Relaxed point defects in Zn2TiO4 (P4322)

Each is one defect in a periodic cell, named by the atoms that it adds and removes. Nearby atoms may have rearranged, and its site needn't be the most stable one. Unless it was free, the lattice is the bulk crystal's, which may come from another functional.

One interstitial Fe atom (FeO64Ti16Zn32, charge +2, atomic moments summing to 3.9 μB), relaxed in r2SCAN:
113
Lattice="5.9994 5.9994 -8.38 5.9994 -5.9994 -8.38 -5.9994 5.9994 -8.38" pbc="T T T"
Zn 4.807 6.457 -22.935
Zn 3.461 7.663 -21.184
O 4.418 5.918 -21.081
Ti 2.989 4.452 -20.93
Zn 6.059 4.546 -20.932
O 4.462 3.147 -20.842
O 3.164 4.477 -19.019
O 5.937 1.634 -18.883
O 5.906 4.463 -18.884
O 3.154 1.659 -18.76
Ti 4.658 3.009 -18.834
Zn 4.59 6.012 -18.843
O 3.125 7.602 -18.794
O 9.168 1.53 -18.709
Zn 1.577 4.539 -17.842
Fe 0.182 1.544 -16.876
O 4.517 2.947 -16.925
O 1.689 0.128 -16.813
O 4.479 0.184 -16.79
O 7.649 0.166 -16.764
Ti 3.013 1.483 -16.801
Ti 9.054 1.465 -16.8
O 1.605 6.183 -16.796
O 4.419 6.172 -16.758
Ti 3.015 7.465 -16.795
Zn 6.043 1.443 -16.749
O 1.702 2.986 -16.659
O 10.484 0.133 -16.601
O 7.672 2.91 -16.606
O 1.603 8.921 -16.642
Zn 4.525 4.505 -15.727
O 0.303 1.587 -14.833
O 2.993 1.626 -14.841
O 9.002 1.551 -14.763
O 2.913 7.616 -14.832
Zn 1.686 0.014 -14.702
Zn 7.492 -0.006 -14.693
O 6.211 1.599 -14.656
Ti 7.453 3.03 -14.678
Ti 1.504 3.051 -14.663
O 0.2 4.435 -14.69
Zn 1.492 6.034 -14.691
O 0.158 7.628 -14.69
Ti 1.452 9.026 -14.707
O 0.151 10.503 -14.675
O 6.179 4.399 -14.632
O 2.962 4.435 -14.541
Zn 4.534 1.521 -13.635
Zn -1.492 7.558 -13.635
O 7.617 -2.891 -12.707
O 7.725 2.996 -12.692
O 1.639 3.104 -12.736
O 1.627 9.097 -12.74
Ti 3.026 -1.446 -12.59
Zn 6.023 -1.412 -12.613
O 1.632 -0.141 -12.593
O 4.435 -0.146 -12.586
O 7.66 -0.107 -12.575
Ti -2.925 4.648 -12.552
Zn 0.057 4.569 -12.599
Ti 3.051 4.598 -12.593
O -1.54 5.916 -12.562
O 1.633 5.869 -12.6
O 4.457 5.866 -12.583
Zn 6.037 4.532 -12.544
O 4.446 -2.912 -12.444
O 4.451 3.093 -12.445
O -1.503 3.208 -12.394
Zn 1.501 1.525 -11.559
Zn 1.591 7.523 -11.551
Zn 7.382 1.466 -11.401
O 3.12 -1.627 -10.621
O -2.861 4.449 -10.605
O 3.131 4.421 -10.619
O 5.912 -4.42 -10.468
Ti 4.624 -2.96 -10.506
O 5.907 -1.585 -10.507
Zn 4.509 -0.021 -10.494
O -0.136 1.611 -10.479
Ti 4.524 2.987 -10.509
O 5.861 4.388 -10.47
O -0.072 4.467 -10.47
Zn 4.602 5.992 -10.479
Zn -1.405 6.05 -10.462
O 5.789 1.546 -10.437
O 3.068 1.582 -10.352
Ti -1.34 3.098 -10.427
Zn -4.458 4.477 -9.461
Zn 1.546 -1.521 -9.433
Zn 1.58 4.509 -9.418
O 4.415 2.814 -8.552
O 4.46 -3.098 -8.545
O -1.572 2.932 -8.52
O 1.576 0.121 -8.368
O 4.394 0.086 -8.394
Zn 0.017 1.443 -8.389
Ti 3.004 1.366 -8.397
Zn 5.983 1.41 -8.368
O 1.604 2.908 -8.262
Zn 4.48 4.277 -7.399
Zn -1.477 4.536 -7.367
Zn 4.51 -1.557 -7.306
O 2.926 1.592 -6.438
Ti 1.446 3.006 -6.357
Zn 1.485 0.012 -6.265
O 0.173 1.595 -6.293
O 0.177 4.424 -6.297
O -3.046 4.407 -6.17
O 2.942 4.399 -6.166
O 2.937 -1.579 -6.121
Zn -1.503 1.526 -5.269
O 1.597 -0.156 -4.177
Zn 1.566 1.514 -3.162

One interstitial Fe atom (FeO64Ti16Zn32, charge +4, atomic moments summing to 3.9 μB), loosely relaxed in r2SCAN:
113
Lattice="5.9994 5.9994 -8.38 5.9994 -5.9994 -8.38 -5.9994 5.9994 -8.38" pbc="T T T"
Zn 6.003 4.587 -20.996
O 4.431 5.871 -21.01
O 4.455 3.072 -20.87
O 3.205 4.403 -19.101
Ti 4.65 2.983 -18.984
O 5.905 4.406 -18.904
Zn 4.61 6.016 -18.936
O 5.896 1.571 -18.811
O 3.135 1.592 -18.739
O 9.085 1.676 -18.651
O 3.1 7.586 -18.693
Zn 1.479 10.478 -17.793
Zn 2.756 4.575 -17.285
Fe 0.181 4.412 -16.979
O 4.349 3.011 -16.92
O 1.59 0.174 -16.787
O 10.369 0.195 -16.75
Ti 3.019 1.431 -16.831
O 1.318 5.869 -16.836
O 4.221 6.024 -16.784
Ti 3.084 7.643 -16.752
O 7.535 0.133 -16.745
O 4.411 0.19 -16.735
Ti 8.866 1.359 -16.71
Zn 5.957 1.569 -16.738
O 1.592 3.004 -16.688
O 1.564 8.84 -16.658
O 7.632 2.932 -16.575
Zn 4.583 4.475 -15.538
O 0.127 4.424 -15.015
O 2.893 1.638 -14.825
O 8.907 1.615 -14.796
O 2.872 7.547 -14.828
Zn 1.453 -0.024 -14.728
O 0.154 1.599 -14.72
O 6.118 1.605 -14.672
O 0.131 7.572 -14.678
O 0.145 10.398 -14.706
Zn 7.405 0 -14.632
Ti 1.488 2.931 -14.602
Ti 7.427 2.975 -14.565
Zn 1.462 6.031 -14.618
Ti 1.393 8.981 -14.619
O 2.865 4.437 -14.531
O 6.159 4.421 -14.534
Zn -1.494 1.527 -13.654
Zn 4.472 1.544 -13.606
Zn -1.539 7.476 -13.635
O 7.581 -2.888 -12.715
O 1.47 3.142 -12.729
O 1.616 9.091 -12.717
Ti 2.987 -1.373 -12.612
Zn 6.023 -1.433 -12.565
Ti 9.001 -1.406 -12.61
O 1.599 -0.102 -12.616
O 4.429 -0.137 -12.594
O 7.584 -0.137 -12.571
O 7.601 3.072 -12.637
O -1.576 5.813 -12.574
O 1.543 5.871 -12.569
Zn 0.006 4.581 -12.48
Ti 3.015 4.619 -12.543
Zn 5.984 4.558 -12.494
O 4.375 5.905 -12.55
O 4.474 -2.873 -12.443
O -1.564 3.09 -12.437
O 4.334 3.121 -12.438
Zn 1.494 1.542 -11.525
Zn 7.495 1.479 -11.461
Zn 1.522 7.526 -11.522
Ti 4.477 -3.036 -10.572
O 3.097 -1.568 -10.646
Ti -1.436 2.981 -10.574
O -2.902 4.393 -10.552
O 3.059 4.456 -10.611
Zn 4.439 0.063 -10.524
O 5.804 1.605 -10.487
Ti 4.529 3.002 -10.462
O 5.823 4.42 -10.456
Zn -1.429 5.994 -10.451
O 5.821 -4.375 -10.45
O 5.859 -1.517 -10.379
O -0.142 1.581 -10.434
O -0.171 4.392 -10.419
Zn 4.548 5.999 -10.439
O 3.049 1.615 -10.339
Zn 1.529 -1.525 -9.429
Zn 1.501 4.44 -9.417
O 4.701 -2.795 -8.522
O -1.581 2.89 -8.461
O 4.378 2.919 -8.522
Zn 5.971 -4.602 -8.388
O 1.574 0.126 -8.367
O 4.416 0.144 -8.392
Zn -0.003 1.405 -8.391
Ti 2.946 1.454 -8.367
Zn 5.96 1.525 -8.386
O 1.584 2.889 -8.24
Zn -1.504 4.532 -7.307
Zn 4.453 4.492 -7.339
Zn 4.18 -1.366 -7.159
O 2.879 1.569 -6.415
O 0.103 1.582 -6.33
Ti 1.416 3.002 -6.276
O 0.139 4.413 -6.284
Zn 1.408 0.038 -6.225
O -3.103 4.394 -6.17
O 2.881 4.412 -6.173
O 2.772 -1.55 -6.025
Zn -1.529 1.535 -5.266
Ti 2.917 -1.38 -4.077
O 1.562 -0.105 -4.084
Zn 1.502 1.601 -3.089

One interstitial Fe atom (FeO64Ti16Zn32, atomic moments summing to 3.8 μB), loosely relaxed in r2SCAN:
113
Lattice="5.9994 5.9994 -8.38 5.9994 -5.9994 -8.38 -5.9994 5.9994 -8.38" pbc="T T T"
Zn 4.482 7.509 -21.997
Zn 6.018 4.528 -20.981
Ti 3.039 4.556 -20.997
O 4.444 5.845 -20.978
O 4.447 3.068 -20.852
O 3.21 4.409 -19.044
O 5.879 1.547 -18.86
Ti 4.631 2.972 -18.895
O 5.905 4.384 -18.893
Zn 4.593 5.989 -18.87
O 3.104 1.586 -18.735
O 9.092 1.6 -18.712
O 3.102 7.589 -18.745
Zn 1.7 4.243 -17.973
O 4.422 2.9 -16.921
O 1.594 0.139 -16.757
O 4.424 0.129 -16.768
O 7.573 0.128 -16.753
O 10.403 0.139 -16.764
Ti 3.026 1.415 -16.78
Zn 5.998 1.447 -16.761
Fe 0 5.562 -16.758
O 1.824 5.989 -16.796
O 4.492 6.143 -16.783
Ti 3.067 7.411 -16.789
Ti 8.97 1.415 -16.741
O 1.605 2.858 -16.651
O 7.574 2.9 -16.6
O 1.674 8.936 -16.643
Zn 4.477 4.482 -15.742
O 2.905 1.601 -14.809
O 8.893 1.586 -14.786
O 0.152 4.474 -14.819
O 2.95 7.587 -14.787
Zn 1.465 0.008 -14.676
O 6.118 1.547 -14.663
O 0.137 1.61 -14.679
Ti 1.453 3.003 -14.693
O 0.182 7.592 -14.701
O 0.178 10.399 -14.686
Zn 7.454 -0.013 -14.645
Ti 7.366 2.971 -14.626
O 6.092 4.383 -14.627
Zn 1.565 6.07 -14.578
Ti 1.526 9.016 -14.643
O 2.958 -1.594 -14.529
O 8.912 -1.588 -14.534
O 2.913 4.413 -14.537
Zn -1.49 7.489 -13.651
Zn 4.462 1.496 -13.627
O 7.598 -2.895 -12.672
O 1.536 3.108 -12.74
O 7.55 3.068 -12.669
O 1.637 9.069 -12.695
Zn 6.012 -1.456 -12.551
Ti 3.003 -1.446 -12.564
O 4.433 -0.151 -12.575
O 1.605 -0.146 -12.597
Zn -0.014 4.542 -12.591
Ti 2.995 4.552 -12.577
O -1.602 5.83 -12.602
O 1.565 5.847 -12.565
O 7.6 -0.169 -12.539
O -1.6 3.104 -12.468
Zn 5.979 4.528 -12.54
O 4.392 5.853 -12.544
O 4.464 -2.891 -12.401
O 4.362 3.07 -12.446
Zn 1.499 1.524 -11.567
Zn 7.489 1.49 -11.489
Zn 1.537 7.496 -11.514
O 3.084 -1.585 -10.603
Zn 4.435 0.07 -10.561
O -2.914 4.412 -10.607
O 3.04 4.405 -10.612
O 5.86 -4.39 -10.463
O -0.141 1.585 -10.516
Ti -1.427 2.977 -10.496
Ti 4.474 3.015 -10.499
O -0.158 4.409 -10.498
O 5.821 4.4 -10.456
Zn -1.455 5.985 -10.496
Zn 4.532 6.006 -10.465
Ti 4.545 -2.996 -10.449
O 3.049 1.588 -10.353
O 5.817 1.594 -10.44
O 5.847 -1.525 -10.323
Zn 1.52 -1.518 -9.399
Zn -4.487 4.515 -9.45
Zn 1.473 4.469 -9.416
O 4.393 -3.141 -8.491
O -1.551 2.91 -8.533
O 4.324 2.936 -8.499
Zn 5.998 -4.566 -8.381
O 1.508 0.143 -8.357
Ti 2.931 1.411 -8.351
Zn 0 1.499 -8.382
Zn 5.999 1.948 -8.379
O 4.176 -0.01 -8.345
O 1.55 2.91 -8.228
Zn -1.474 4.469 -7.345
Zn 4.486 4.514 -7.311
Zn 4.297 -1.756 -7.169
O 2.897 1.59 -6.395
Zn 1.404 -0.011 -6.271
Ti 1.426 2.977 -6.265
O 0.157 4.409 -6.263
O 0.14 1.585 -6.246
O 2.788 -1.59 -6.097
Zn -1.5 1.524 -5.194
O 1.554 -0.155 -4.163
Ti 2.959 -1.444 -4.144
Zn 1.516 1.509 -3.145

One interstitial Fe atom (FeO64Ti16Zn32, charge +1, atomic moments summing to 3 μB), loosely relaxed in r2SCAN:
113
Lattice="5.9994 5.9994 -8.38 5.9994 -5.9994 -8.38 -5.9994 5.9994 -8.38" pbc="T T T"
Zn 4.806 6.446 -22.92
Zn 3.461 7.663 -21.174
O 4.426 5.915 -21.065
Ti 2.997 4.456 -20.929
Zn 6.082 4.547 -20.924
O 4.474 3.148 -20.837
O 3.171 4.472 -19.015
O 5.936 1.632 -18.88
O 5.914 4.465 -18.872
O 3.171 1.651 -18.76
Ti 4.664 3.017 -18.826
Zn 4.596 6.015 -18.838
O 3.131 7.604 -18.801
O 9.174 1.525 -18.72
Zn 1.583 4.533 -17.838
O 4.496 2.95 -16.923
O 1.652 0.18 -16.817
O 4.462 0.181 -16.785
Zn 6.057 1.438 -16.754
Ti 3.005 1.465 -16.804
Ti 9.103 1.474 -16.791
O 1.617 6.187 -16.804
O 4.426 6.177 -16.761
Zn 0 7.435 -16.755
Ti 3.015 7.472 -16.795
O 7.631 0.162 -16.749
O 1.639 2.948 -16.684
O 10.512 0.11 -16.581
O 7.635 2.916 -16.6
O 1.61 8.93 -16.65
Zn 4.525 4.508 -15.726
O 2.99 1.641 -14.855
O 0.287 1.595 -14.793
O 2.927 7.619 -14.84
Zn 1.665 0.025 -14.699
Zn 7.494 -0.007 -14.704
O 9.004 1.544 -14.742
Ti 1.467 3.027 -14.69
Ti 7.451 3.016 -14.698
O 0.202 4.456 -14.682
Zn 1.503 6.042 -14.69
O 0.169 7.629 -14.697
Ti 1.472 9.044 -14.696
O 0.15 10.49 -14.675
O 6.202 1.596 -14.645
O 2.948 4.441 -14.565
O 6.176 4.394 -14.633
Zn 4.521 1.507 -13.638
Zn -1.477 7.561 -13.637
O 7.725 2.994 -12.684
O 1.633 3.098 -12.745
O 1.631 9.087 -12.742
Zn 6.023 -1.447 -12.586
O 1.632 -0.149 -12.609
O 4.441 -0.144 -12.589
O 7.664 -0.115 -12.576
Zn 6.038 4.518 -12.554
Zn 0.061 4.567 -12.597
Ti 3.037 4.576 -12.628
O 4.45 5.843 -12.623
O -1.545 5.913 -12.567
O 1.635 5.867 -12.594
O 4.448 -2.898 -12.472
Ti 3.071 -1.478 -12.546
O 4.444 3.084 -12.456
Ti -2.936 4.639 -12.545
O -1.503 3.212 -12.389
Zn 1.504 1.508 -11.578
Zn 1.601 7.522 -11.54
Zn 7.375 1.46 -11.406
O 3.111 -1.602 -10.624
O 3.126 4.413 -10.635
O -2.865 4.456 -10.594
O 5.932 -1.579 -10.508
Zn 4.526 -0.058 -10.47
O -0.13 1.618 -10.479
Ti 4.516 2.981 -10.521
O 5.86 4.376 -10.482
O -0.071 4.47 -10.467
Zn 4.583 5.976 -10.533
Zn -1.4 6.051 -10.47
Ti 4.675 -3.023 -10.428
O 5.783 1.538 -10.438
O 3.065 1.58 -10.354
Ti -1.338 3.099 -10.424
Zn 1.57 -1.523 -9.424
Zn -4.472 4.508 -9.45
Zn 1.591 4.532 -9.411
Fe 5.972 -4.392 -8.576
O 4.412 2.827 -8.565
O 4.404 -3.004 -8.46
O -1.562 2.938 -8.52
O 1.581 0.129 -8.366
O 4.406 0.123 -8.38
Zn 0.022 1.449 -8.388
Ti 3.002 1.381 -8.405
O 1.609 2.917 -8.259
Zn 4.487 4.264 -7.385
Zn 4.503 -1.482 -7.259
Zn -1.475 4.533 -7.348
O 2.935 1.595 -6.438
Zn 1.484 0.007 -6.271
O 0.185 1.594 -6.297
Ti 1.456 3.007 -6.349
O 0.182 4.418 -6.285
O -3.058 4.414 -6.185
O 2.951 4.399 -6.161
O 2.921 -1.573 -6.11
Zn -1.487 1.536 -5.257
O 1.643 3.099 -4.332
O 1.598 -0.165 -4.187
Zn 1.607 1.503 -3.174
O -0.054 1.5 -2.183

One interstitial Fe atom (FeO64Ti16Zn32, charge +3, atomic moments summing to 4.8 μB), relaxed in r2SCAN:
113
Lattice="5.9994 5.9994 -8.38 5.9994 -5.9994 -8.38 -5.9994 5.9994 -8.38" pbc="T T T"
O 6.156 4.518 -23.056
Zn 4.789 6.449 -22.909
Zn 3.462 7.662 -21.173
O 4.418 5.911 -21.056
Zn 6.058 4.55 -20.933
O 4.466 3.137 -20.829
O 3.16 4.461 -19.01
Ti 4.654 3.013 -18.866
O 5.906 4.455 -18.87
O 5.946 1.63 -18.841
Zn 4.589 6.012 -18.837
O 3.123 7.609 -18.797
O 9.172 1.537 -18.707
O 3.17 1.643 -18.749
Zn 1.569 4.52 -17.833
Fe 0.14 1.546 -16.865
O 4.471 2.941 -16.913
O 1.617 0.223 -16.849
O 4.458 0.161 -16.775
O 7.681 0.152 -16.772
Zn 6.061 1.437 -16.76
Ti 3.109 1.488 -16.779
Ti 9.023 1.476 -16.8
O 1.603 6.176 -16.797
O 4.414 6.175 -16.759
Ti 3.007 7.467 -16.804
O 1.605 2.908 -16.692
O 10.557 0.18 -16.608
O 7.711 2.914 -16.612
O 1.605 8.939 -16.645
Zn 4.527 4.518 -15.724
O 9.002 1.535 -14.766
O 0.287 1.581 -14.831
O 2.993 1.621 -14.846
O 2.909 7.623 -14.836
Zn 1.669 0.02 -14.716
Zn 7.489 -0.006 -14.685
O 6.204 1.595 -14.698
Ti 7.456 3.034 -14.659
O 0.204 4.426 -14.694
Zn 1.491 6.035 -14.694
O 0.155 7.633 -14.696
Ti 1.449 9.018 -14.71
O 2.946 -1.574 -14.55
Ti 1.501 3.05 -14.645
O 2.95 4.416 -14.556
O 6.181 4.393 -14.64
Zn 4.545 1.521 -13.63
Zn -1.496 7.561 -13.648
O 7.621 -2.896 -12.7
O 7.718 2.989 -12.701
O 1.633 3.095 -12.742
O 1.626 9.104 -12.739
Ti 3.016 -1.43 -12.599
Zn 6.025 -1.415 -12.611
O 1.633 -0.137 -12.588
O 4.438 -0.148 -12.583
O 7.66 -0.104 -12.568
Zn 0.056 4.572 -12.598
Ti 3.055 4.601 -12.596
Ti -2.918 4.654 -12.554
O -1.538 5.92 -12.574
O 1.633 5.868 -12.606
O 4.454 5.867 -12.594
Ti 8.972 -1.54 -12.546
Zn 6.037 4.538 -12.543
O 4.449 -2.925 -12.446
O 4.454 3.096 -12.449
O -1.508 3.213 -12.393
Zn 1.586 7.524 -11.555
Zn 1.5 1.528 -11.548
Zn 7.382 1.468 -11.392
O 3.129 -1.638 -10.613
O 3.129 4.424 -10.632
O -2.865 4.463 -10.603
Ti 4.607 -2.957 -10.543
O 5.903 -1.598 -10.509
Zn 4.516 -0.02 -10.492
O -0.139 1.617 -10.479
Ti 4.53 2.987 -10.507
O 5.858 4.397 -10.468
O -0.074 4.475 -10.469
Zn -1.402 6.049 -10.487
Zn 4.592 5.991 -10.488
O 5.923 -4.431 -10.443
O 5.788 1.549 -10.434
O 3.069 1.586 -10.351
Ti -1.342 3.101 -10.422
Zn -4.458 4.505 -9.457
Zn 1.551 -1.506 -9.433
Zn 1.581 4.492 -9.43
O 4.413 2.826 -8.55
O 4.548 -3.143 -8.526
O -1.573 2.933 -8.519
O 1.575 0.125 -8.365
O 4.392 0.083 -8.396
Zn 0.015 1.444 -8.39
Ti 3.005 1.369 -8.401
Zn 5.979 1.408 -8.37
O 1.605 2.912 -8.26
Zn 4.492 4.292 -7.4
Zn 4.513 -1.561 -7.312
Zn -1.468 4.501 -7.339
O 2.924 1.595 -6.439
Ti 1.454 2.999 -6.356
Zn 1.487 0.014 -6.266
O 0.174 1.599 -6.294
O 0.186 4.428 -6.289
O 2.955 4.409 -6.161
O 2.938 -1.589 -6.125
Zn -1.503 1.521 -5.285
O 1.597 -0.157 -4.18
Zn 1.578 1.507 -3.149
